Relaxed structures from a DFT study of cyclo[CH2CH2CH2CH2CHCH] adsorbed on Al-terminated Al3Ti(110)

They can include metastable forms and reference structures, such as a clean host or a free molecule. Learned potentials proposed many of the starting structures, and made any amorphous part.

A slab (Al66C6H10Ti18), relaxed in rev-vdW-DF2 with the first 48 atoms held:
100
Lattice="10.842 0 0 -2.7105 12.9145 0 0 0 27.5" pbc="T T F"
Al 1.355 2.152 6
Al 4.066 2.152 6
Al 6.776 2.152 6
Al 9.487 2.152 6
Al -1.355 6.457 6
Al 1.355 6.457 6
Al 4.066 6.457 6
Al 6.776 6.457 6
Al -1.355 10.762 6
Al 1.355 10.762 6
Al 4.066 10.762 6
Al 6.776 10.762 6
Al 0 0 7.355
Ti 2.711 0 7.355
Al 5.421 0 7.355
Ti 8.132 0 7.355
Ti 0 4.305 7.355
Al 2.71 4.305 7.355
Ti 5.421 4.305 7.355
Al 8.132 4.305 7.355
Al 0 8.61 7.355
Ti 2.711 8.61 7.355
Al 5.421 8.61 7.355
Ti 8.131 8.61 7.355
Al 1.355 2.152 8.71
Al 4.066 2.152 8.71
Al 6.776 2.152 8.71
Al 9.487 2.152 8.71
Al -1.355 6.457 8.71
Al 1.355 6.457 8.71
Al 4.066 6.457 8.71
Al 6.776 6.457 8.71
Al -1.355 10.762 8.71
Al 1.355 10.762 8.71
Al 4.066 10.762 8.71
Al 6.776 10.762 8.71
Ti 0 0 10.066
Al 2.711 0 10.066
Ti 5.421 0 10.066
Al 8.132 0 10.066
Al 0 4.305 10.066
Ti 2.71 4.305 10.066
Al 5.421 4.305 10.066
Ti 8.132 4.305 10.066
Ti 0 8.61 10.066
Al 2.711 8.61 10.066
Ti 5.421 8.61 10.066
Al 8.131 8.61 10.066
Al 1.358 2.154 11.386
Al 4.076 2.176 11.441
Al 9.483 2.154 11.382
Al 9.477 6.445 11.411
Al 1.355 6.452 11.408
Al 4.067 6.461 11.393
Al 6.773 6.453 11.403
Al 6.783 10.749 11.402
Al -1.346 10.756 11.407
Al 1.361 10.765 11.405
Al 4.07 10.76 11.403
Al 6.766 2.164 11.512
Ti 5.472 12.879 12.744
Ti 2.722 0.003 12.774
Ti -0.012 4.301 12.771
Ti 5.389 4.316 12.849
Ti 2.711 8.622 12.785
Ti 8.138 8.601 12.78
Al 5.444 0.041 12.915
Al 2.675 4.321 12.9
Al 5.426 8.622 12.95
Al -2.677 12.881 12.934
Al 8.115 4.244 13
Al 0.002 8.616 12.971
Al 1.338 2.143 14.03
Al 9.577 2.115 14.018
Al 4.035 6.5 14.031
Al 6.785 6.471 14.044
Al 3.964 2.088 14.115
Al 1.342 6.468 14.066
Al 9.483 6.456 14.061
Al -1.336 10.764 14.066
Al 1.367 10.777 14.058
Al 4.087 10.788 14.059
Al 6.799 10.759 14.057
Al 6.995 1.896 14.283
H 5.406 4.131 15.021
C 4.945 3.201 15.491
C 6.14 2.387 16.014
H 3.252 4.399 16.206
H 5.772 1.457 16.495
H 7.44 4.048 16.523
C 4.058 3.763 16.617
C 6.958 3.189 17.034
H 3.562 2.921 17.136
H 5.31 5.455 17.115
H 7.777 2.574 17.445
C 4.905 4.556 17.622
C 6.07 3.722 18.166
H 4.271 4.922 18.447
H 5.667 2.866 18.739
H 6.668 4.323 18.872

A slab (Al66C6H10Ti18), relaxed in rev-vdW-DF2 with the first 48 atoms held:
100
Lattice="10.842 0 0 -2.7105 12.9145 0 0 0 27.5" pbc="T T F"
Al 1.355 2.152 6
Al 4.066 2.152 6
Al 6.776 2.152 6
Al 9.487 2.152 6
Al -1.355 6.457 6
Al 1.355 6.457 6
Al 4.066 6.457 6
Al 6.776 6.457 6
Al -1.355 10.762 6
Al 1.355 10.762 6
Al 4.066 10.762 6
Al 6.776 10.762 6
Al 0 0 7.355
Ti 2.711 0 7.355
Al 5.421 0 7.355
Ti 8.132 0 7.355
Ti 0 4.305 7.355
Al 2.71 4.305 7.355
Ti 5.421 4.305 7.355
Al 8.132 4.305 7.355
Al 0 8.61 7.355
Ti 2.711 8.61 7.355
Al 5.421 8.61 7.355
Ti 8.131 8.61 7.355
Al 1.355 2.152 8.71
Al 4.066 2.152 8.71
Al 6.776 2.152 8.71
Al 9.487 2.152 8.71
Al -1.355 6.457 8.71
Al 1.355 6.457 8.71
Al 4.066 6.457 8.71
Al 6.776 6.457 8.71
Al -1.355 10.762 8.71
Al 1.355 10.762 8.71
Al 4.066 10.762 8.71
Al 6.776 10.762 8.71
Ti 0 0 10.066
Al 2.711 0 10.066
Ti 5.421 0 10.066
Al 8.132 0 10.066
Al 0 4.305 10.066
Ti 2.71 4.305 10.066
Al 5.421 4.305 10.066
Ti 8.132 4.305 10.066
Ti 0 8.61 10.066
Al 2.711 8.61 10.066
Ti 5.421 8.61 10.066
Al 8.131 8.61 10.066
Al 1.356 2.152 11.409
Al 4.066 2.152 11.412
Al 6.776 2.153 11.409
Al 9.485 2.154 11.408
Al -1.354 6.458 11.41
Al 1.357 6.457 11.41
Al 4.066 6.457 11.409
Al 6.778 6.456 11.409
Al -1.358 10.764 11.392
Al 1.356 10.761 11.411
Al 4.067 10.76 11.384
Al 6.776 10.762 11.405
Ti 8.131 0 12.777
Ti 0.001 4.305 12.785
Ti 5.422 4.304 12.784
Ti 2.715 8.614 12.778
Ti 8.133 8.61 12.781
Ti -0.003 12.908 12.779
Al 10.839 0.008 12.952
Al 2.711 4.303 12.963
Al 8.132 4.305 12.96
Al 0.007 8.62 12.98
Al 5.425 8.601 12.958
Al 2.705 12.906 12.978
Al -1.367 10.771 14.025
Al 4.079 10.755 14.009
Al 1.359 2.148 14.062
Al 4.065 2.15 14.065
Al 6.775 2.156 14.061
Al 9.486 2.151 14.064
Al -1.353 6.455 14.063
Al 1.358 6.457 14.06
Al 4.064 6.458 14.06
Al 6.778 6.456 14.065
Al 1.365 10.76 14.13
Al 6.777 10.765 14.054
H 3.122 12.651 16.378
H 4.202 10.186 16.534
H 0.476 12.12 16.518
H 2.53 8.475 16.583
H 0.325 9.695 16.588
C 1.272 10.185 16.847
C 1.349 11.536 16.826
C 2.39 9.298 17.31
C 2.569 12.289 17.27
C 3.706 10.052 17.517
H 4.966 0.287 17.804
H 4.4 9.446 18.121
C 3.487 11.429 18.145
H 2.071 8.808 18.25
H 4.451 11.939 18.297
H 3.028 11.308 19.142

A slab (Al66C6H10Ti18), relaxed in rev-vdW-DF2 with the first 48 atoms held:
100
Lattice="10.842 0 0 -2.7105 12.9145 0 0 0 27.5" pbc="T T F"
Al 1.355 2.152 6
Al 4.066 2.152 6
Al 6.776 2.152 6
Al 9.487 2.152 6
Al -1.355 6.457 6
Al 1.355 6.457 6
Al 4.066 6.457 6
Al 6.776 6.457 6
Al -1.355 10.762 6
Al 1.355 10.762 6
Al 4.066 10.762 6
Al 6.776 10.762 6
Al 0 0 7.355
Ti 2.711 0 7.355
Al 5.421 0 7.355
Ti 8.132 0 7.355
Ti 0 4.305 7.355
Al 2.71 4.305 7.355
Ti 5.421 4.305 7.355
Al 8.132 4.305 7.355
Al 0 8.61 7.355
Ti 2.711 8.61 7.355
Al 5.421 8.61 7.355
Ti 8.131 8.61 7.355
Al 1.355 2.152 8.71
Al 4.066 2.152 8.71
Al 6.776 2.152 8.71
Al 9.487 2.152 8.71
Al -1.355 6.457 8.71
Al 1.355 6.457 8.71
Al 4.066 6.457 8.71
Al 6.776 6.457 8.71
Al -1.355 10.762 8.71
Al 1.355 10.762 8.71
Al 4.066 10.762 8.71
Al 6.776 10.762 8.71
Ti 0 0 10.066
Al 2.711 0 10.066
Ti 5.421 0 10.066
Al 8.132 0 10.066
Al 0 4.305 10.066
Ti 2.71 4.305 10.066
Al 5.421 4.305 10.066
Ti 8.132 4.305 10.066
Ti 0 8.61 10.066
Al 2.711 8.61 10.066
Ti 5.421 8.61 10.066
Al 8.131 8.61 10.066
Al 1.354 2.153 11.41
Al 4.065 2.153 11.409
Al 6.775 2.151 11.408
Al 9.487 2.152 11.41
Al 1.356 6.455 11.412
Al 4.068 6.458 11.388
Al 6.776 6.457 11.409
Al 9.486 6.455 11.391
Al -1.354 10.762 11.41
Al 1.357 10.762 11.411
Al 4.066 10.763 11.409
Al 6.778 10.764 11.409
Ti 2.711 0.001 12.784
Ti 8.132 0 12.785
Ti -0.003 4.307 12.778
Ti 5.42 4.304 12.78
Ti 2.713 8.602 12.78
Ti 8.134 8.61 12.778
Al 0 0.001 12.962
Al 5.421 -0.001 12.961
Al 2.706 4.312 12.973
Al 8.129 4.297 12.959
Al 0.005 8.602 12.979
Al 5.424 8.619 12.956
Al 4.078 6.464 14.017
Al 9.479 6.451 14.023
Al 1.353 2.154 14.063
Al 4.066 2.15 14.063
Al 6.776 2.151 14.063
Al 9.488 2.154 14.063
Al 1.356 6.448 14.119
Al 6.778 6.46 14.06
Al -1.353 10.763 14.063
Al 1.356 10.763 14.062
Al 4.064 10.761 14.062
Al 6.779 10.762 14.064
H -0.132 8.534 16.259
H 2.617 8.557 16.432
H -1.186 6.386 16.748
H 0.825 4.905 16.834
H 2.999 5.956 16.801
C 0.904 5.978 17.037
C 2.118 6.568 17.025
C -0.172 8.232 17.323
C -0.352 6.715 17.401
C 2.345 8.013 17.36
H -1.043 8.744 17.761
H 3.231 8.098 18.013
C 1.122 8.664 18.017
H 1.225 9.76 17.996
H -0.658 6.412 18.421
H 1.077 8.369 19.08

A slab (Al66C6H10Ti18), relaxed in rev-vdW-DF2 with the first 48 atoms held:
100
Lattice="10.842 0 0 -2.7105 12.9145 0 0 0 27.5" pbc="T T F"
Al 1.355 2.152 6
Al 4.066 2.152 6
Al 6.776 2.152 6
Al 9.487 2.152 6
Al -1.355 6.457 6
Al 1.355 6.457 6
Al 4.066 6.457 6
Al 6.776 6.457 6
Al -1.355 10.762 6
Al 1.355 10.762 6
Al 4.066 10.762 6
Al 6.776 10.762 6
Al 0 0 7.355
Ti 2.711 0 7.355
Al 5.421 0 7.355
Ti 8.132 0 7.355
Ti 0 4.305 7.355
Al 2.71 4.305 7.355
Ti 5.421 4.305 7.355
Al 8.132 4.305 7.355
Al 0 8.61 7.355
Ti 2.711 8.61 7.355
Al 5.421 8.61 7.355
Ti 8.131 8.61 7.355
Al 1.355 2.152 8.71
Al 4.066 2.152 8.71
Al 6.776 2.152 8.71
Al 9.487 2.152 8.71
Al -1.355 6.457 8.71
Al 1.355 6.457 8.71
Al 4.066 6.457 8.71
Al 6.776 6.457 8.71
Al -1.355 10.762 8.71
Al 1.355 10.762 8.71
Al 4.066 10.762 8.71
Al 6.776 10.762 8.71
Ti 0 0 10.066
Al 2.711 0 10.066
Ti 5.421 0 10.066
Al 8.132 0 10.066
Al 0 4.305 10.066
Ti 2.71 4.305 10.066
Al 5.421 4.305 10.066
Ti 8.132 4.305 10.066
Ti 0 8.61 10.066
Al 2.711 8.61 10.066
Ti 5.421 8.61 10.066
Al 8.131 8.61 10.066
Al 4.068 2.149 11.397
Al 1.355 2.158 11.409
Al 6.772 2.157 11.404
Al 9.476 2.164 11.408
Al 4.074 6.435 11.44
Al 1.357 6.456 11.383
Al 9.482 6.454 11.379
Al -1.35 10.774 11.404
Al 1.366 10.77 11.406
Al 4.072 10.761 11.404
Al 6.779 10.764 11.404
Al 6.765 6.445 11.51
Ti 8.18 8.642 12.745
Ti 2.711 0.002 12.78
Ti -0.012 4.308 12.77
Ti 2.72 8.61 12.77
Ti 5.424 12.911 12.785
Al 2.676 4.29 12.901
Ti 5.388 4.296 12.857
Al 0.031 8.645 12.932
Al 5.444 8.569 12.918
Al 8.115 4.365 12.997
Al 2.715 12.905 12.95
Al 8.132 12.906 12.971
Al 4.034 2.111 14.035
Al 6.785 2.135 14.05
Al -1.263 6.497 14.014
Al 1.341 6.467 14.022
Al 1.34 2.145 14.064
Al 9.48 2.149 14.06
Al 3.971 6.53 14.114
Al 6.797 10.737 14.059
Al -1.338 10.761 14.059
Al 1.372 10.758 14.065
Al 4.081 10.754 14.058
Al 6.994 6.702 14.277
H 5.367 4.448 15.004
C 4.948 5.388 15.488
C 6.156 6.178 16.009
H 3.123 4.39 16.192
H 5.149 8.071 16.372
C 4.021 4.887 16.606
H 6.841 5.498 16.562
C 5.72 7.309 16.944
H 2.973 6.745 16.97
H 4.562 4.12 17.199
H 6.601 7.831 17.354
C 3.611 6.036 17.535
C 4.829 6.788 18.081
H 2.992 5.649 18.36
H 5.422 6.106 18.717
H 4.502 7.621 18.724

A slab (Al66C6H10Ti18), relaxed in rev-vdW-DF2 with the first 48 atoms held:
100
Lattice="10.842 0 0 -2.7105 12.9145 0 0 0 27.5" pbc="T T F"
Al 1.355 2.152 6
Al 4.066 2.152 6
Al 6.776 2.152 6
Al 9.487 2.152 6
Al -1.355 6.457 6
Al 1.355 6.457 6
Al 4.066 6.457 6
Al 6.776 6.457 6
Al -1.355 10.762 6
Al 1.355 10.762 6
Al 4.066 10.762 6
Al 6.776 10.762 6
Al 0 0 7.355
Ti 2.711 0 7.355
Al 5.421 0 7.355
Ti 8.132 0 7.355
Ti 0 4.305 7.355
Al 2.71 4.305 7.355
Ti 5.421 4.305 7.355
Al 8.132 4.305 7.355
Al 0 8.61 7.355
Ti 2.711 8.61 7.355
Al 5.421 8.61 7.355
Ti 8.131 8.61 7.355
Al 1.355 2.152 8.71
Al 4.066 2.152 8.71
Al 6.776 2.152 8.71
Al 9.487 2.152 8.71
Al -1.355 6.457 8.71
Al 1.355 6.457 8.71
Al 4.066 6.457 8.71
Al 6.776 6.457 8.71
Al -1.355 10.762 8.71
Al 1.355 10.762 8.71
Al 4.066 10.762 8.71
Al 6.776 10.762 8.71
Ti 0 0 10.066
Al 2.711 0 10.066
Ti 5.421 0 10.066
Al 8.132 0 10.066
Al 0 4.305 10.066
Ti 2.71 4.305 10.066
Al 5.421 4.305 10.066
Ti 8.132 4.305 10.066
Ti 0 8.61 10.066
Al 2.711 8.61 10.066
Ti 5.421 8.61 10.066
Al 8.131 8.61 10.066
Al 1.355 2.153 11.411
Al 4.068 2.151 11.391
Al 6.776 2.152 11.406
Al 9.485 2.154 11.386
Al -1.355 6.458 11.409
Al 1.354 6.457 11.411
Al 4.065 6.457 11.41
Al 6.774 6.459 11.408
Al -1.354 10.762 11.411
Al 1.355 10.762 11.409
Al 4.068 10.761 11.408
Al 6.777 10.762 11.41
Ti 2.715 0.006 12.779
Ti 8.133 0 12.777
Ti -0.005 4.301 12.777
Ti 5.419 4.306 12.78
Ti 2.71 8.61 12.784
Ti 8.131 8.61 12.783
Al 0.006 0.007 12.982
Al 2.703 4.294 12.98
Al 8.127 4.316 12.959
Al 0 8.611 12.963
Al 5.42 8.61 12.96
Al 2.715 12.907 12.953
Al 4.079 2.146 14.023
Al 9.477 2.161 14.014
Al 1.349 2.152 14.126
Al 6.778 2.152 14.054
Al -1.353 6.457 14.061
Al 1.352 6.456 14.063
Al 4.063 6.46 14.063
Al 6.775 6.46 14.064
Al -1.352 10.762 14.063
Al 1.353 10.766 14.062
Al 4.067 10.764 14.064
Al 6.778 10.76 14.063
H -0.315 3.997 16.515
H 2.426 0.98 16.582
H 9.413 1.532 16.584
H 2.311 3.406 16.579
H -2.49 12.697 16.59
C 1.495 1.476 16.878
C 1.434 2.826 16.891
C 0.371 0.592 17.329
C 0.238 3.585 17.384
C 9.908 1.358 17.56
H 0.577 4.467 17.953
H 9.204 0.745 18.144
C 10.156 2.707 18.237
H 0.689 0.079 18.258
H 9.203 3.228 18.418
H -0.219 2.54 19.223
